Relaxed structures from a DFT study of the etch step HF(g) → F (on 1 In) + H (on 1 O) (HF splitting its H-F bond, starting over In and O) on hydroxylated bixbyite In2O3(111), with 3.4 bridging OH per nm²

They can include metastable forms, forms that only their symmetry keeps from distorting, and reference structures, such as a clean host or a free molecule. Many lattices were held, and may come from another functional. Learned potentials proposed many of the starting structures, and made any amorphous part.

A slab (1 F, 13 H, 48 In and 78 O atoms), relaxed in r2SCAN+rVV10 with the first 49 atoms held:
140
Lattice="14.3236 0 0 -7.1618 12.4046 0 0 0 25" pbc="T T F"
H 4.276 0.312 6.001
H 11.913 3.546 6
H 5.291 8.563 6
H 0.086 6.326 6.257
H -1.729 9.163 6.256
H 1.632 9.319 6.257
O 4.125 0.157 6.938
O 12.12 3.493 6.937
O 5.232 8.755 6.94
O -0.043 6.332 7.211
O 1.694 9.202 7.211
O -1.659 9.272 7.21
O 3.449 5.996 7.622
O -3.697 6.417 7.621
O 0.241 12.394 7.621
O 8.838 3.029 7.812
O 5.363 3.233 7.812
O 7.277 6.14 7.812
O 10.528 0.131 7.859
O 2.008 3.218 7.858
O 8.942 9.053 7.859
In -1.904 5.331 8.169
In 3.492 8.091 8.17
In -1.595 11.385 8.169
In 3.666 1.933 8.328
In 7.031 1.986 8.265
In 10.812 2.209 8.328
In 9.084 5.096 8.264
In 5.364 5.319 8.264
In 7 8.26 8.328
In -0.003 8.269 8.389
In 1.7 5.216 8.525
In -3.497 8.32 8.525
In 1.79 11.269 8.525
In 0.347 2.245 8.673
In -5.394 10.978 8.673
In 5.04 11.583 8.672
O 1.87 0.644 8.817
O 12.826 1.298 8.816
O 6.782 10.46 8.818
O -0.257 4.351 9.133
O 3.517 10.007 9.134
O -3.268 10.448 9.133
O 5.279 0.783 9.196
O 11.002 4.181 9.196
O 5.197 7.437 9.195
O -1.653 7.294 9.305
O 1.667 7.327 9.305
O -0.021 10.185 9.306
O 7.318 2.245 10.336
O 5.446 4.942 10.336
O 8.716 5.216 10.338
O 10.55 1.843 10.536
O 3.479 2.343 10.533
O 7.447 8.209 10.533
O 1.939 4.88 10.699
O -3.91 8.281 10.703
O 1.957 11.65 10.694
O 0.288 2.016 10.859
O -5.557 11.142 10.856
O 5.267 11.644 10.856
In 2.057 0.874 11.189
In 5.419 1.283 11.214
In 12.532 1.342 11.19
In 10.502 4.052 11.216
In 5.556 7.066 11.211
In 6.891 10.18 11.17
In -0.001 4.134 11.327
In -3.572 10.339 11.321
In 3.567 10.34 11.317
In 7.16 4.133 11.381
In 8.762 1.2 11.49
In 3.816 4.214 11.483
In 1.783 6.927 11.463
In 8.899 6.99 11.489
In -2.059 7.391 11.467
In 0.266 10.49 11.464
O -0.295 6.249 11.791
O 1.887 9.024 11.784
O -1.599 9.525 11.785
O -1.937 3.387 11.97
O 5.186 9.037 11.953
O -3.259 12.388 11.968
O 3.76 6.422 12.149
O 6.878 0.049 12.154
O 10.829 5.937 12.161
O 5.601 3.039 12.398
O 8.89 3.335 12.402
O 6.982 6.033 12.404
O 12.646 0.927 13.338
O 1.651 0.964 13.341
O 7.201 10.439 13.319
O 9.138 0.848 13.499
O 0.268 3.937 13.512
O 3.327 4.068 13.492
O 8.981 7.482 13.51
O -3.862 10.203 13.499
O 3.588 10.678 13.492
O 1.489 6.981 13.832
O -1.868 7.62 13.831
O 0.369 10.205 13.826
In -0.346 6.025 13.983
In 2.108 9.09 13.976
In -1.759 9.687 13.979
In -1.689 3.041 14.144
In 5.342 9.449 14.101
In -3.663 12.347 14.147
In 7.16 12.377 14.241
In 7.333 0.004 14.362
In 3.495 6.053 14.353
In 10.653 6.346 14.365
In 10.842 0.164 14.521
In 1.89 2.925 14.504
In 8.973 2.941 14.483
In 5.235 3.162 14.479
In 7.288 6.255 14.482
In 8.785 9.319 14.486
O -2.005 5.05 14.809
O 3.8 8.148 14.784
O -1.777 11.61 14.814
O 7.054 2.123 14.93
O 8.97 5.041 14.938
O 5.47 5.238 14.934
O 3.678 1.839 15.084
O 10.901 2.258 15.091
O 6.898 8.3 15.135
O 0.026 1.93 15.432
O -5.491 11.384 15.421
O 5.488 11.407 15.398
O 2.168 4.79 15.728
O -4.109 8.136 15.725
O 1.931 11.878 15.727
H 6.824 8.938 16.287
H 5.731 11.069 16.281
H -0.115 1.92 16.387
H -5.562 11.378 16.384
H 2.349 4.76 16.673
H -4.232 8.022 16.673
H 1.881 12.008 16.68
F 6.836 9.676 17.056

A slab (1 F, 13 H, 48 In and 78 O atoms), relaxed in r2SCAN+rVV10 with the first 49 atoms held:
140
Lattice="14.3236 0 0 -7.1618 12.4046 0 0 0 25" pbc="T T F"
H 4.276 0.312 6.001
H 11.913 3.546 6
H 5.291 8.563 6
H 0.086 6.326 6.257
H -1.729 9.163 6.256
H 1.632 9.319 6.257
O 4.125 0.157 6.938
O 12.12 3.493 6.937
O 5.232 8.755 6.94
O -0.043 6.332 7.211
O 1.694 9.202 7.211
O -1.659 9.272 7.21
O 3.449 5.996 7.622
O -3.697 6.417 7.621
O 0.241 12.394 7.621
O 8.838 3.029 7.812
O 5.363 3.233 7.812
O 7.277 6.14 7.812
O 10.528 0.131 7.859
O 2.008 3.218 7.858
O 8.942 9.053 7.859
In -1.904 5.331 8.169
In 3.492 8.091 8.17
In -1.595 11.385 8.169
In 3.666 1.933 8.328
In 7.031 1.986 8.265
In 10.812 2.209 8.328
In 9.084 5.096 8.264
In 5.364 5.319 8.264
In 7 8.26 8.328
In -0.003 8.269 8.389
In 1.7 5.216 8.525
In -3.497 8.32 8.525
In 1.79 11.269 8.525
In 0.347 2.245 8.673
In -5.394 10.978 8.673
In 5.04 11.583 8.672
O 1.87 0.644 8.817
O 12.826 1.298 8.816
O 6.782 10.46 8.818
O -0.257 4.351 9.133
O 3.517 10.007 9.134
O -3.268 10.448 9.133
O 5.279 0.783 9.196
O 11.002 4.181 9.196
O 5.197 7.437 9.195
O -1.653 7.294 9.305
O 1.667 7.327 9.305
O -0.021 10.185 9.306
O 7.316 2.242 10.337
O 5.439 4.946 10.338
O 8.714 5.209 10.335
O 10.548 1.839 10.537
O 3.477 2.343 10.532
O 7.447 8.215 10.533
O 1.944 4.885 10.7
O -3.91 8.278 10.696
O 1.954 11.645 10.699
O 0.289 2.02 10.858
O -5.559 11.143 10.853
O 5.262 11.644 10.856
In 2.054 0.875 11.187
In 5.415 1.28 11.214
In 12.533 1.341 11.189
In 10.499 4.045 11.214
In 5.561 7.068 11.214
In 6.89 10.187 11.174
In 0 4.138 11.329
In -3.583 10.333 11.324
In 3.567 10.335 11.318
In 7.158 4.129 11.382
In 8.759 1.196 11.495
In 3.816 4.211 11.483
In 1.787 6.928 11.462
In 8.901 6.985 11.478
In -2.059 7.388 11.466
In 0.254 10.492 11.464
O -0.286 6.255 11.794
O 1.88 9.024 11.787
O -1.611 9.527 11.786
O -1.934 3.386 11.966
O 5.189 9.035 11.96
O -3.265 12.384 11.966
O 10.842 5.926 12.148
O 6.871 0.049 12.156
O 3.762 6.441 12.177
O 5.593 3.039 12.397
O 8.888 3.325 12.402
O 6.988 6.028 12.394
O 12.645 0.933 13.34
O 1.648 0.981 13.339
O 7.197 10.497 13.318
O 9.129 0.835 13.503
O 0.264 3.946 13.515
O 3.315 4.063 13.485
O 9.021 7.481 13.485
O -3.89 10.202 13.506
O 3.593 10.643 13.496
O 1.497 6.993 13.848
O -1.867 7.619 13.827
O 0.344 10.203 13.823
In -0.346 6.032 13.985
In 2.087 9.106 13.972
In -1.786 9.685 13.981
In -1.703 3.05 14.138
In 5.377 9.453 14.107
In -3.678 12.346 14.139
In 14.32 0.001 14.257
In 7.319 0 14.369
In 3.483 6.036 14.363
In 10.648 6.341 14.355
In 10.834 0.158 14.516
In 1.884 2.925 14.502
In 8.961 2.944 14.487
In 5.229 3.16 14.479
In 7.275 6.284 14.472
In 8.747 9.295 14.489
O -2.007 5.055 14.811
O -1.796 11.608 14.816
O 7.044 2.119 14.923
O 8.95 5.046 14.927
O 5.453 5.239 14.926
O 3.773 8.159 14.878
O 6.891 8.303 15.042
O 3.671 1.837 15.088
O 10.891 2.263 15.079
O 0.024 1.941 15.441
O -5.502 11.401 15.436
O 5.448 11.445 15.409
O 2.164 4.787 15.735
O -4.11 8.133 15.724
O 1.922 11.885 15.702
H 3.924 8.786 16.164
H 5.343 11.11 16.313
H -0.125 1.936 16.394
H -5.448 11.505 16.393
H 1.918 11.669 16.639
H 2.359 4.752 16.676
H -4.231 7.995 16.669
F 4.076 9.432 16.926

A slab (1 F, 13 H, 48 In and 78 O atoms), relaxed in r2SCAN+rVV10 with the first 49 atoms held:
140
Lattice="14.3236 0 0 -7.1618 12.4046 0 0 0 25" pbc="T T F"
H 4.276 0.312 6.001
H 11.913 3.546 6
H 5.291 8.563 6
H 0.086 6.326 6.257
H -1.729 9.163 6.256
H 1.632 9.319 6.257
O 4.125 0.157 6.938
O 12.12 3.493 6.937
O 5.232 8.755 6.94
O -0.043 6.332 7.211
O 1.694 9.202 7.211
O -1.659 9.272 7.21
O 3.449 5.996 7.622
O -3.697 6.417 7.621
O 0.241 12.394 7.621
O 8.838 3.029 7.812
O 5.363 3.233 7.812
O 7.277 6.14 7.812
O 10.528 0.131 7.859
O 2.008 3.218 7.858
O 8.942 9.053 7.859
In -1.904 5.331 8.169
In 3.492 8.091 8.17
In -1.595 11.385 8.169
In 3.666 1.933 8.328
In 7.031 1.986 8.265
In 10.812 2.209 8.328
In 9.084 5.096 8.264
In 5.364 5.319 8.264
In 7 8.26 8.328
In -0.003 8.269 8.389
In 1.7 5.216 8.525
In -3.497 8.32 8.525
In 1.79 11.269 8.525
In 0.347 2.245 8.673
In -5.394 10.978 8.673
In 5.04 11.583 8.672
O 1.87 0.644 8.817
O 12.826 1.298 8.816
O 6.782 10.46 8.818
O -0.257 4.351 9.133
O 3.517 10.007 9.134
O -3.268 10.448 9.133
O 5.279 0.783 9.196
O 11.002 4.181 9.196
O 5.197 7.437 9.195
O -1.653 7.294 9.305
O 1.667 7.327 9.305
O -0.021 10.185 9.306
O 7.318 2.247 10.337
O 5.444 4.939 10.334
O 8.716 5.21 10.337
O 10.546 1.847 10.536
O 3.479 2.34 10.534
O 7.447 8.213 10.534
O 1.94 4.879 10.697
O -3.909 8.279 10.7
O 1.962 11.646 10.697
O 0.288 2.017 10.857
O -5.56 11.141 10.857
O 5.265 11.646 10.857
In 2.055 0.873 11.186
In 5.413 1.277 11.215
In 12.533 1.343 11.184
In 10.502 4.054 11.215
In 5.556 7.069 11.212
In 6.89 10.183 11.187
In -0.001 4.136 11.326
In -3.583 10.331 11.328
In 3.576 10.335 11.325
In 7.155 4.131 11.383
In 8.759 1.197 11.478
In 3.815 4.213 11.483
In 1.786 6.926 11.464
In 8.899 6.986 11.478
In -2.053 7.394 11.461
In 0.268 10.488 11.462
O -0.292 6.25 11.788
O 1.89 9.025 11.786
O -1.603 9.532 11.784
O -1.937 3.387 11.963
O 5.191 9.035 11.963
O -3.266 12.379 11.97
O 6.875 0.047 12.148
O 10.842 5.937 12.154
O 3.761 6.422 12.15
O 5.597 3.032 12.399
O 8.89 3.351 12.415
O 6.978 6.026 12.399
O 12.643 0.937 13.336
O 1.648 0.979 13.337
O 7.189 10.477 13.337
O 9.134 0.844 13.483
O 0.261 3.939 13.512
O 3.321 4.066 13.489
O 8.994 7.46 13.491
O -3.88 10.184 13.517
O 3.611 10.664 13.51
O 1.488 6.979 13.825
O -1.848 7.633 13.824
O 0.374 10.209 13.825
In -0.343 6.025 13.981
In 2.111 9.088 13.978
In -1.76 9.696 13.976
In -1.7 3.052 14.134
In 5.362 9.414 14.135
In -3.679 12.339 14.142
In 7.16 12.398 14.24
In -3.646 6.394 14.348
In 7.329 -0.001 14.356
In 3.489 6.05 14.356
In 10.838 0.169 14.498
In 1.886 2.928 14.502
In 8.96 2.921 14.478
In 5.227 3.157 14.48
In 7.244 6.305 14.474
In 8.763 9.28 14.519
O -2.017 5.06 14.792
O 3.784 8.139 14.804
O -1.785 11.615 14.806
O 7.048 2.113 14.928
O 5.459 5.23 14.927
O 8.941 5.038 14.987
O 3.67 1.833 15.085
O 10.89 2.264 15.083
O 6.903 8.308 15.085
O 0.02 1.938 15.436
O -5.492 11.402 15.436
O 5.463 11.456 15.437
O 2.155 4.788 15.726
O -4.114 8.099 15.75
O 1.928 11.899 15.728
H -0.122 1.947 16.39
H 9.024 5.441 16.361
H 5.528 11.325 16.39
H -5.406 11.511 16.39
H 9.854 7.704 16.562
H 2.332 4.761 16.672
H 1.864 12.082 16.671
F 9.067 5.934 17.24

A slab (1 F, 13 H, 48 In and 78 O atoms), relaxed in r2SCAN+rVV10 with the first 49 atoms held:
140
Lattice="14.3236 0 0 -7.1618 12.4046 0 0 0 25" pbc="T T F"
H 4.276 0.312 6.001
H 11.913 3.546 6
H 5.291 8.563 6
H 0.086 6.326 6.257
H -1.729 9.163 6.256
H 1.632 9.319 6.257
O 4.125 0.157 6.938
O 12.12 3.493 6.937
O 5.232 8.755 6.94
O -0.043 6.332 7.211
O 1.694 9.202 7.211
O -1.659 9.272 7.21
O 3.449 5.996 7.622
O -3.697 6.417 7.621
O 0.241 12.394 7.621
O 8.838 3.029 7.812
O 5.363 3.233 7.812
O 7.277 6.14 7.812
O 10.528 0.131 7.859
O 2.008 3.218 7.858
O 8.942 9.053 7.859
In -1.904 5.331 8.169
In 3.492 8.091 8.17
In -1.595 11.385 8.169
In 3.666 1.933 8.328
In 7.031 1.986 8.265
In 10.812 2.209 8.328
In 9.084 5.096 8.264
In 5.364 5.319 8.264
In 7 8.26 8.328
In -0.003 8.269 8.389
In 1.7 5.216 8.525
In -3.497 8.32 8.525
In 1.79 11.269 8.525
In 0.347 2.245 8.673
In -5.394 10.978 8.673
In 5.04 11.583 8.672
O 1.87 0.644 8.817
O 12.826 1.298 8.816
O 6.782 10.46 8.818
O -0.257 4.351 9.133
O 3.517 10.007 9.134
O -3.268 10.448 9.133
O 5.279 0.783 9.196
O 11.002 4.181 9.196
O 5.197 7.437 9.195
O -1.653 7.294 9.305
O 1.667 7.327 9.305
O -0.021 10.185 9.306
O 7.307 2.245 10.334
O 5.438 4.939 10.334
O 8.703 5.21 10.327
O 10.557 1.841 10.519
O 3.481 2.34 10.534
O 7.448 8.216 10.531
O 1.944 4.877 10.693
O -3.903 8.287 10.706
O 1.95 11.646 10.699
O 0.287 2.018 10.85
O -5.546 11.136 10.865
O 5.265 11.644 10.861
In 2.051 0.873 11.162
In 5.416 1.289 11.212
In 12.536 1.342 11.18
In 10.5 4.05 11.209
In 5.557 7.07 11.213
In 6.896 10.18 11.192
In -0.001 4.136 11.32
In -3.563 10.327 11.344
In 3.569 10.337 11.332
In 7.154 4.138 11.383
In 8.769 1.209 11.454
In 3.812 4.218 11.483
In 1.779 6.93 11.466
In 8.899 6.982 11.477
In -2.063 7.374 11.473
In 0.253 10.494 11.468
O -0.284 6.239 11.772
O 1.872 9.036 11.804
O -1.597 9.535 11.825
O -1.936 3.379 11.963
O 5.19 9.038 11.965
O -3.262 12.39 11.974
O 10.814 5.918 12.139
O 6.874 0.059 12.175
O 3.755 6.431 12.152
O 5.595 3.036 12.398
O 8.885 3.325 12.384
O 6.974 6.029 12.398
O 12.651 0.936 13.333
O 1.614 0.996 13.31
O 7.206 10.472 13.342
O 9.21 0.861 13.444
O 0.264 3.938 13.504
O 3.326 4.072 13.492
O 8.998 7.489 13.473
O 3.606 10.659 13.521
O -3.818 10.236 13.57
O -1.884 7.549 13.742
O 1.473 6.989 13.829
O 0.348 10.25 13.861
In -0.357 6.017 13.976
In 2.091 9.095 13.992
In -1.695 3.053 14.136
In 5.364 9.396 14.136
In -1.739 9.604 14.053
In -3.77 12.369 14.095
In 7.151 12.392 14.24
In 7.452 0.047 14.316
In 3.492 6.058 14.357
In 10.641 6.349 14.37
In 10.877 0.176 14.496
In 1.88 2.948 14.499
In 8.995 2.976 14.468
In 5.239 3.159 14.474
In 7.275 6.291 14.481
In 8.783 9.271 14.536
O -2.011 5.037 14.813
O 3.771 8.142 14.813
O -1.753 11.813 14.84
O 7.085 2.121 14.905
O 8.95 5.049 14.905
O 5.463 5.227 14.931
O 3.661 1.826 15.066
O 10.903 2.262 15.096
O 6.904 8.299 15.081
O 0.031 1.933 15.435
O -5.493 11.424 15.439
O 5.472 11.449 15.442
O 2.156 4.793 15.725
H -1.81 11.443 15.741
O 1.96 11.925 15.732
O -4.21 8.024 15.765
H -3.439 8.483 16.147
F -1.94 9.544 16.115
H -0.117 1.951 16.388
H 5.535 11.318 16.395
H -5.414 11.545 16.392
H 2.305 4.781 16.675
H 1.885 12.159 16.662
